Relaxed structures: P4/nmm SrHBr(001) on R-3m Al4C3(0001)

5 cells of SrHBr(001) on 9 of Al4C3(0001), with [110] along [10-10]; the film is strained by +0.6% and −3.2% in the plane and +2.1% along its normal. The learned potential PET-MAD placed the film on the substrate, for up to three pairs of terminations. DFT then relaxed up to 6 Å on each side of the interface, with the rest of the substrate held and the rest of the film rigid, and the same atoms of each slab alone.

The interface (108 Al, 30 Br, 81 C, 30 H and 30 Sr atoms), relaxed in r2SCAN+rVV10:
279
Lattice="0 5.7685 0 -14.9869 -2.8842 0 0 0 60.48" pbc="T T F"
Al -11.658 -0.966 7.128
Al -8.328 -0.966 7.128
Al -13.323 1.918 7.128
Al -9.993 1.918 7.128
Al -6.662 1.918 7.128
Al -3.332 1.918 7.128
Al -0.002 1.918 7.128
Al -4.997 4.802 7.128
Al -1.667 4.802 7.128
C -13.323 -0.005 7.365
C -9.993 -0.005 7.365
C -6.663 -0.005 7.365
C -3.332 -0.005 7.365
C -11.658 2.879 7.365
C -8.328 2.879 7.365
C -4.997 2.879 7.365
C -1.667 2.879 7.365
C -0.002 5.763 7.365
Al -13.32 -0.004 9.306
Al -9.989 -0.004 9.306
Al -6.659 -0.004 9.306
Al -3.329 -0.004 9.306
Al -14.985 2.881 9.306
Al -11.655 2.881 9.306
Al -8.324 2.881 9.306
Al -4.994 2.881 9.306
Al -1.663 2.881 9.306
C -11.656 -0.965 10.313
C -8.326 -0.965 10.313
C -13.322 1.919 10.313
C -9.991 1.92 10.313
C -6.661 1.919 10.313
C -3.33 1.919 10.313
C 0 1.919 10.313
C -4.996 4.804 10.313
C -1.665 4.804 10.313
Al -13.32 -1.928 11.294
Al -11.655 0.957 11.294
Al -8.325 0.957 11.294
Al -4.994 0.957 11.294
Al -1.664 0.957 11.294
Al -9.99 3.841 11.294
Al -6.66 3.841 11.294
Al -3.329 3.841 11.294
Al 0.001 3.841 11.294
C -13.322 -1.923 13.204
C -9.991 -1.923 13.204
C -11.656 0.961 13.204
C -8.326 0.961 13.204
C -4.996 0.961 13.204
C -1.665 0.961 13.204
C -6.661 3.846 13.204
C -3.33 3.846 13.204
C 0 3.846 13.204
Al -11.656 -0.961 13.541
Al -8.326 -0.961 13.541
Al -4.996 -0.961 13.541
Al -13.322 1.923 13.541
Al -9.991 1.923 13.541
Al -6.661 1.923 13.541
Al -3.33 1.923 13.541
Al 0 1.923 13.541
Al -1.665 4.807 13.541
Al -13.322 -1.923 15.36
Al -9.991 -1.923 15.36
Al -11.656 0.961 15.36
Al -8.326 0.961 15.36
Al -4.996 0.961 15.36
Al -1.665 0.961 15.36
Al -6.661 3.846 15.36
Al -3.33 3.846 15.36
Al 0 3.846 15.36
C -11.656 -0.961 15.697
C -8.326 -0.961 15.697
C -4.996 -0.961 15.697
C -13.322 1.923 15.697
C -9.991 1.923 15.697
C -6.661 1.923 15.697
C -3.33 1.923 15.697
C 0 1.923 15.697
C -1.665 4.807 15.697
Al -11.656 -0.961 17.609
Al -8.326 -0.961 17.609
Al -4.996 -0.961 17.609
Al -13.322 1.923 17.609
Al -9.991 1.923 17.609
Al -6.661 1.923 17.609
Al -3.33 1.923 17.609
Al 0 1.923 17.609
Al -1.665 4.807 17.609
C -13.322 -1.923 18.6
C -9.991 -1.923 18.6
C -11.656 0.961 18.6
C -8.326 0.961 18.6
C -4.996 0.961 18.6
C -1.665 0.961 18.6
C -6.661 3.846 18.6
C -3.33 3.846 18.6
C 0 3.846 18.6
Al -13.322 0 19.591
Al -9.991 0 19.591
Al -6.661 0 19.591
Al -3.33 0 19.591
Al 0 0 19.591
Al -11.656 2.884 19.591
Al -8.326 2.884 19.591
Al -4.996 2.884 19.591
Al -1.665 2.884 19.591
C -13.322 0 21.503
C -9.991 0 21.503
C -6.661 0 21.503
C -3.33 0 21.503
C 0 0 21.503
C -11.656 2.884 21.503
C -8.326 2.884 21.503
C -4.996 2.884 21.503
C -1.665 2.884 21.503
Al -13.322 -1.923 21.841
Al -9.991 -1.923 21.841
Al -11.656 0.961 21.841
Al -8.326 0.961 21.841
Al -4.996 0.961 21.841
Al -1.665 0.961 21.841
Al -6.661 3.846 21.841
Al -3.33 3.846 21.841
Al 0 3.846 21.841
Al -13.322 0 23.659
Al -9.991 0 23.659
Al -6.661 0 23.659
Al -3.33 0 23.659
Al 0 0 23.659
Al -11.656 2.884 23.659
Al -8.326 2.884 23.659
Al -4.996 2.884 23.659
Al -1.665 2.884 23.659
C -13.322 -1.923 23.996
C -9.991 -1.923 23.996
C -11.656 0.961 23.996
C -8.326 0.961 23.996
C -4.996 0.961 23.996
C -1.665 0.961 23.996
C -6.661 3.846 23.996
C -3.33 3.846 23.996
C 0 3.846 23.996
Al -13.326 -1.925 25.909
Al -9.988 -1.918 25.908
Al -11.66 0.967 25.908
Al -8.323 0.959 25.909
Al -5.001 0.963 25.909
Al -1.661 0.963 25.909
Al -6.663 3.841 25.909
Al 0.001 3.841 25.909
Al -3.331 3.852 25.909
C -13.325 0.001 26.902
C -9.989 0 26.897
C -6.662 0.002 26.903
C -3.331 -0.001 26.896
C 0 0.002 26.903
C -11.659 2.884 26.897
C -8.324 2.886 26.902
C -5 2.885 26.9
C -1.662 2.885 26.9
Al -14.984 -0.961 27.913
Al -11.661 -0.962 27.887
Al -8.317 -0.96 27.908
Al -5.004 -0.96 27.897
Al -13.332 1.925 27.907
Al -9.987 1.923 27.888
Al -6.666 1.924 27.913
Al -3.331 1.922 27.884
Al -1.657 4.809 27.899
C -11.656 -0.965 29.82
C -8.323 -0.957 29.85
C -4.997 -0.961 29.833
C -13.326 1.926 29.848
C -9.992 1.92 29.821
C -3.331 1.919 29.816
C -1.664 4.808 29.835
C -14.985 -0.955 29.858
C -6.664 1.929 29.858
Al -9.995 -0.001 30.032
Al -3.331 -0.002 30.025
Al -11.654 2.883 30.03
Al -13.313 0.003 30.079
Al -6.657 0.004 30.106
Al -0.004 0.004 30.108
Al -8.336 2.887 30.083
Al -4.99 2.885 30.05
Al -1.673 2.885 30.054
Br -12.29 0.204 33.315
Br -6.293 0.188 33.287
Br -0.274 0.186 33.285
Br -9.26 3.086 33.31
Br -3.282 3.095 33.33
Sr -9.273 0.198 34.546
Sr -3.283 0.198 34.55
Sr -12.279 3.082 34.547
Sr -6.284 3.079 34.54
Sr -0.283 3.079 34.538
H -13.779 -1.25 35.918
H -10.775 -1.246 35.915
H -7.775 -1.244 35.921
H -13.779 1.641 35.92
H -10.775 1.64 35.915
H -7.775 1.635 35.919
H -4.788 1.633 35.914
H -1.777 1.633 35.914
H -4.789 4.528 35.918
H -1.777 4.528 35.918
Sr -12.277 0.196 37.275
Sr -6.281 0.195 37.287
Sr -0.285 0.195 37.288
Sr -9.276 3.081 37.278
Sr -3.283 3.081 37.268
Br -9.278 0.196 38.475
Br -3.283 0.196 38.475
Br -12.275 3.08 38.475
Br -6.28 3.08 38.475
Br -0.285 3.08 38.475
Br -12.273 0.196 40.704
Br -6.278 0.195 40.704
Br -0.284 0.196 40.704
Br -9.276 3.08 40.704
Br -3.281 3.08 40.704
Sr -9.277 0.195 41.9
Sr -3.283 0.195 41.9
Sr -12.275 3.079 41.9
Sr -6.28 3.079 41.9
Sr -0.285 3.079 41.9
H -13.775 -1.247 43.286
H -10.776 -1.248 43.285
H -7.78 -1.247 43.286
H -13.773 1.636 43.285
H -10.778 1.637 43.286
H -7.778 1.636 43.285
H -4.783 1.637 43.286
H -1.784 1.636 43.285
H -4.781 4.52 43.285
H -1.786 4.521 43.286
Sr -12.275 0.196 44.67
Sr -6.281 0.195 44.67
Sr -0.286 0.196 44.67
Sr -9.278 3.08 44.67
Sr -3.283 3.08 44.67
Br -9.278 0.196 45.867
Br -3.283 0.196 45.867
Br -12.275 3.08 45.867
Br -6.28 3.08 45.867
Br -0.285 3.08 45.867
Br -12.273 0.196 48.096
Br -6.278 0.195 48.096
Br -0.284 0.196 48.096
Br -9.276 3.08 48.096
Br -3.281 3.08 48.096
Sr -9.286 0.196 49.305
Sr -3.291 0.196 49.305
Sr -12.283 3.081 49.305
Sr -6.288 3.081 49.305
Sr -0.293 3.081 49.305
H -13.777 -1.245 50.678
H -10.782 -1.248 50.678
H -7.782 -1.245 50.678
H -13.779 1.636 50.678
H -10.779 1.639 50.678
H -7.784 1.636 50.678
H -4.785 1.639 50.678
H -1.79 1.636 50.678
H -4.787 4.52 50.678
H -1.787 4.523 50.678
Sr -12.277 0.197 52.039
Sr -6.282 0.197 52.039
Sr -0.287 0.197 52.039
Sr -9.279 3.081 52.039
Sr -3.284 3.081 52.039
Br -9.279 0.199 53.351
Br -3.284 0.199 53.351
Br -12.276 3.083 53.351
Br -6.281 3.083 53.351
Br -0.287 3.083 53.351

The strained slab of P4/nmm SrHBr(001) alone (30 Br, 30 H and 30 Sr atoms), relaxed in r2SCAN+rVV10:
90
Lattice="0 5.7685 0 -14.9869 -2.8842 0 0 0 33.6" pbc="T T F"
Br -12.275 0.193 6.767
Br -6.28 0.193 6.767
Br -0.285 0.193 6.768
Br -9.277 3.077 6.767
Br -3.282 3.077 6.768
Sr -9.276 0.193 8.051
Sr -3.282 0.193 8.053
Sr -12.275 3.077 8.051
Sr -6.279 3.077 8.05
Sr -0.284 3.077 8.052
H -10.775 -1.25 9.418
H -13.773 -1.25 9.419
H -7.778 -1.25 9.418
H -13.773 1.634 9.419
H -10.776 1.634 9.418
H -7.778 1.634 9.418
H -4.781 1.634 9.419
H -1.783 1.634 9.419
H -4.781 4.518 9.419
H -1.783 4.519 9.419
Sr -12.274 0.191 10.793
Sr -6.279 0.191 10.793
Sr -0.284 0.191 10.793
Sr -9.277 3.076 10.79
Sr -3.282 3.075 10.792
Br -9.276 0.191 11.988
Br -3.281 0.191 11.988
Br -12.273 3.075 11.988
Br -6.278 3.075 11.988
Br -0.284 3.075 11.988
Br -12.271 0.19 14.216
Br -6.277 0.19 14.216
Br -0.282 0.19 14.216
Br -9.274 3.074 14.216
Br -3.279 3.074 14.216
Sr -9.276 0.189 15.413
Sr -3.281 0.189 15.413
Sr -12.273 3.074 15.413
Sr -6.278 3.074 15.413
Sr -0.283 3.074 15.413
H -13.773 -1.253 16.798
H -10.774 -1.253 16.797
H -7.779 -1.252 16.798
H -13.771 1.631 16.797
H -10.776 1.632 16.798
H -7.777 1.631 16.797
H -4.781 1.632 16.798
H -1.782 1.631 16.797
H -4.779 4.515 16.797
H -1.784 4.516 16.798
Sr -12.274 0.19 18.183
Sr -6.279 0.19 18.183
Sr -0.284 0.19 18.183
Sr -9.276 3.074 18.183
Sr -3.281 3.074 18.183
Br -9.276 0.191 19.379
Br -3.281 0.191 19.379
Br -12.273 3.075 19.379
Br -6.278 3.075 19.379
Br -0.284 3.075 19.379
Br -12.271 0.19 21.608
Br -6.277 0.19 21.608
Br -0.282 0.19 21.608
Br -9.274 3.074 21.608
Br -3.279 3.074 21.608
Sr -9.284 0.191 22.817
Sr -3.289 0.191 22.817
Sr -12.281 3.075 22.817
Sr -6.286 3.075 22.817
Sr -0.292 3.075 22.817
H -13.775 -1.251 24.19
H -10.78 -1.254 24.19
H -7.78 -1.251 24.19
H -13.778 1.631 24.19
H -10.778 1.634 24.19
H -7.783 1.631 24.19
H -4.783 1.633 24.19
H -1.788 1.631 24.19
H -4.785 4.515 24.19
H -1.786 4.518 24.19
Sr -12.275 0.192 25.552
Sr -6.28 0.192 25.552
Sr -0.285 0.192 25.552
Sr -9.278 3.076 25.552
Sr -3.283 3.076 25.552
Br -9.277 0.193 26.864
Br -3.282 0.193 26.864
Br -12.274 3.078 26.864
Br -6.28 3.078 26.864
Br -0.285 3.078 26.864
